Relaxed structures: Fm-3m TiN(100) on Pnma YCuS2(100)

8 cells of TiN(100) on 3 of YCuS2(100), with [011] along [001]; the film is strained by +4.1% and −1.5% in the plane and −0.3% along its normal. The learned potential PET-MAD placed the film on the substrate, for up to three pairs of terminations. DFT then relaxed up to 6 Å on each side of the interface, with the rest of the substrate held and the rest of the film rigid, and the same atoms of each slab alone.

The interface (18 Cu, 48 N, 36 S, 48 Ti and 18 Y atoms), relaxed in r2SCAN+rVV10:
168
Lattice="0 6.2292 0 -11.7902 0 0 0 0 44.8" pbc="T T F"
S -8.839 4.713 6.591
S -4.909 4.713 6.591
S -0.979 4.713 6.591
Y -10.805 6.043 7.647
Y -6.875 6.043 7.647
Y -2.945 6.043 7.647
Cu -8.83 3.857 8.695
Cu -4.9 3.857 8.695
Cu -0.97 3.857 8.695
S -8.843 1.51 8.798
S -4.913 1.51 8.798
S -0.983 1.51 8.798
Cu -10.807 2.311 9.922
Cu -6.877 2.311 9.922
Cu -2.947 2.311 9.922
S -10.805 4.642 9.908
S -6.875 4.642 9.908
S -2.945 4.642 9.908
Y -8.842 6.207 11.131
Y -4.912 6.207 11.131
Y -0.982 6.207 11.131
S -10.808 1.491 12.064
S -6.878 1.491 12.064
S -2.948 1.491 12.064
S -8.843 4.606 13.295
S -4.913 4.606 13.295
S -0.983 4.606 13.295
Y -10.808 3.086 14.235
Y -6.878 3.086 14.235
Y -2.948 3.086 14.235
Cu -8.843 5.463 15.411
Cu -4.913 5.463 15.411
Cu -0.983 5.463 15.411
S -8.843 1.57 15.515
S -4.913 1.57 15.515
S -0.983 1.57 15.515
S -10.808 4.659 16.543
S -6.878 4.659 16.543
S -2.948 4.659 16.543
Cu -10.808 0.766 16.647
Cu -6.878 0.766 16.647
Cu -2.948 0.766 16.647
Y -8.843 3.143 17.822
Y -4.913 3.143 17.822
Y -0.983 3.143 17.822
S -10.808 1.623 18.763
S -6.878 1.623 18.763
S -2.948 1.623 18.763
S -8.843 4.738 19.994
S -4.913 4.738 19.994
S -0.983 4.738 19.994
Y -10.782 0.04 20.937
Y -6.9 0.042 20.943
Y -2.952 0.02 20.922
S -8.843 1.562 22.14
S -0.995 1.607 22.133
Cu -8.849 3.921 22.104
Cu -4.881 3.958 22.139
Cu -1.01 3.968 22.143
S -4.902 1.592 22.157
Cu -10.799 2.487 23.02
Cu -6.887 2.5 22.997
Cu -2.949 2.423 23.205
S -10.79 4.792 23.308
S -6.893 4.799 23.312
S -2.952 4.766 23.324
Y -0.923 0.171 24.436
Y -4.988 0.162 24.509
Y -8.835 0.008 24.898
S -10.75 1.744 25.169
S -6.946 1.772 25.154
S -2.942 1.612 25.328
N -8.793 6.16 27.366
N -5.782 6.172 27.526
Ti -10.302 1.577 27.631
Ti -7.275 1.571 27.617
N -8.79 3.105 27.608
N -11.786 6.17 27.569
Ti -4.316 1.561 27.728
Ti -1.463 1.556 27.738
N -11.768 3.126 27.673
N -5.804 3.123 27.66
N -2.889 3.155 27.743
Ti -10.294 4.603 27.736
Ti -7.283 4.598 27.724
N -2.887 6.155 27.716
Ti -4.346 4.631 27.803
Ti -1.432 4.633 27.81
Ti -11.732 0.019 29.735
Ti -8.786 0.022 29.653
Ti -5.841 0.019 29.721
N -10.259 1.533 29.694
N -7.313 1.532 29.688
N -4.367 1.535 29.735
N -1.417 1.535 29.738
Ti -8.785 3.046 29.725
N -10.256 4.657 29.694
N -7.316 4.657 29.686
N -4.372 4.655 29.749
Ti -2.893 0.007 29.785
Ti -5.851 3.05 29.756
Ti -11.723 3.051 29.765
Ti -2.893 3.066 29.803
N -1.412 4.655 29.755
Ti -10.255 1.534 31.795
Ti -7.317 1.532 31.792
Ti -4.374 1.538 31.817
Ti -1.411 1.538 31.819
N -8.786 3.098 31.834
Ti -10.255 4.656 31.798
Ti -7.317 4.655 31.793
Ti -4.373 4.657 31.834
Ti -1.411 4.656 31.838
N -11.727 6.209 31.841
N -8.786 6.21 31.811
N -5.846 6.209 31.835
N -11.728 3.098 31.855
N -5.846 3.098 31.851
N -2.892 3.099 31.875
N -2.892 6.209 31.867
N -10.259 1.539 33.915
N -7.312 1.539 33.915
N -4.364 1.539 33.915
N -1.417 1.539 33.915
Ti -11.735 3.097 33.941
Ti -8.788 3.097 33.941
Ti -5.84 3.097 33.941
Ti -2.892 3.097 33.941
N -10.259 4.653 33.915
N -7.312 4.653 33.915
N -4.364 4.653 33.915
N -1.417 4.653 33.915
Ti -11.735 6.212 33.941
Ti -8.788 6.212 33.941
Ti -5.84 6.212 33.941
Ti -2.892 6.212 33.941
Ti -10.261 1.538 36.014
Ti -7.313 1.538 36.014
Ti -4.366 1.538 36.014
Ti -1.418 1.538 36.014
N -11.733 3.095 36.033
N -8.785 3.095 36.033
N -5.838 3.095 36.033
N -2.89 3.095 36.033
Ti -10.261 4.652 36.014
Ti -7.313 4.652 36.014
Ti -4.366 4.652 36.014
Ti -1.418 4.652 36.014
N -11.733 6.21 36.033
N -8.785 6.21 36.033
N -5.838 6.21 36.033
N -2.89 6.21 36.033
Ti -11.733 3.095 38.001
Ti -8.786 3.095 38.001
Ti -5.838 3.095 38.001
Ti -2.89 3.095 38.001
Ti -11.733 6.209 38.001
Ti -8.786 6.209 38.001
Ti -5.838 6.209 38.001
Ti -2.89 6.209 38.001
N -10.258 1.54 38.168
N -7.31 1.54 38.168
N -4.363 1.54 38.168
N -1.415 1.54 38.168
N -10.258 4.654 38.168
N -7.31 4.654 38.168
N -4.363 4.654 38.168
N -1.415 4.654 38.168

The strained slab of Fm-3m TiN(100) alone (48 N and 48 Ti atoms), relaxed in r2SCAN+rVV10:
96
Lattice="0 6.2292 0 -11.7902 0 0 0 0 24" pbc="T T F"
N -11.733 0.008 6.72
N -8.785 0.008 6.72
N -5.838 0.008 6.72
N -2.89 0.009 6.72
N -11.733 3.123 6.72
N -8.785 3.123 6.72
N -5.838 3.123 6.72
N -2.89 3.123 6.72
Ti -10.259 1.566 6.878
Ti -7.311 1.566 6.878
Ti -4.363 1.566 6.878
Ti -1.416 1.565 6.878
Ti -10.259 4.68 6.878
Ti -7.312 4.68 6.878
Ti -4.365 4.68 6.878
Ti -1.417 4.68 6.878
N -10.259 1.566 8.842
N -7.311 1.566 8.842
N -4.364 1.566 8.842
N -1.416 1.566 8.842
N -10.259 4.68 8.842
N -7.311 4.68 8.842
N -4.364 4.68 8.842
N -1.416 4.68 8.842
Ti -11.732 0.008 8.878
Ti -8.785 0.009 8.877
Ti -5.838 0.009 8.878
Ti -2.89 0.008 8.877
Ti -11.733 3.123 8.878
Ti -8.785 3.123 8.877
Ti -5.838 3.123 8.878
Ti -2.89 3.123 8.878
Ti -10.259 1.566 10.929
Ti -7.311 1.566 10.929
Ti -4.364 1.566 10.929
Ti -1.416 1.566 10.929
Ti -10.259 4.68 10.929
Ti -7.311 4.68 10.929
Ti -4.364 4.68 10.929
Ti -1.416 4.68 10.929
N -11.733 0.008 10.975
N -8.785 0.008 10.975
N -5.838 0.008 10.976
N -2.89 0.008 10.975
N -11.733 3.123 10.976
N -8.785 3.123 10.976
N -5.838 3.123 10.975
N -2.89 3.123 10.976
N -10.258 1.566 13.039
N -7.31 1.566 13.039
N -4.362 1.566 13.039
N -1.415 1.566 13.039
N -10.258 4.68 13.039
N -7.31 4.68 13.039
N -4.362 4.68 13.039
N -1.415 4.68 13.039
Ti -11.733 0.009 13.065
Ti -8.786 0.009 13.065
Ti -5.838 0.009 13.065
Ti -2.891 0.009 13.065
Ti -11.733 3.124 13.065
Ti -8.786 3.124 13.065
Ti -5.838 3.124 13.065
Ti -2.891 3.124 13.065
Ti -10.259 1.565 15.138
Ti -7.312 1.565 15.138
Ti -4.364 1.565 15.138
Ti -1.417 1.565 15.138
Ti -10.259 4.679 15.138
Ti -7.312 4.679 15.138
Ti -4.364 4.679 15.138
Ti -1.417 4.679 15.138
N -11.731 0.008 15.157
N -8.784 0.008 15.157
N -5.836 0.008 15.157
N -2.889 0.008 15.157
N -11.731 3.122 15.157
N -8.784 3.122 15.157
N -5.836 3.122 15.157
N -2.889 3.122 15.157
Ti -11.732 0.007 17.125
Ti -8.784 0.007 17.125
Ti -5.836 0.007 17.125
Ti -2.889 0.007 17.125
Ti -11.732 3.121 17.125
Ti -8.784 3.121 17.125
Ti -5.836 3.121 17.125
Ti -2.889 3.121 17.125
N -10.256 1.566 17.292
N -7.309 1.566 17.292
N -4.361 1.566 17.292
N -1.414 1.566 17.292
N -10.256 4.681 17.292
N -7.309 4.681 17.292
N -4.361 4.681 17.292
N -1.414 4.681 17.292
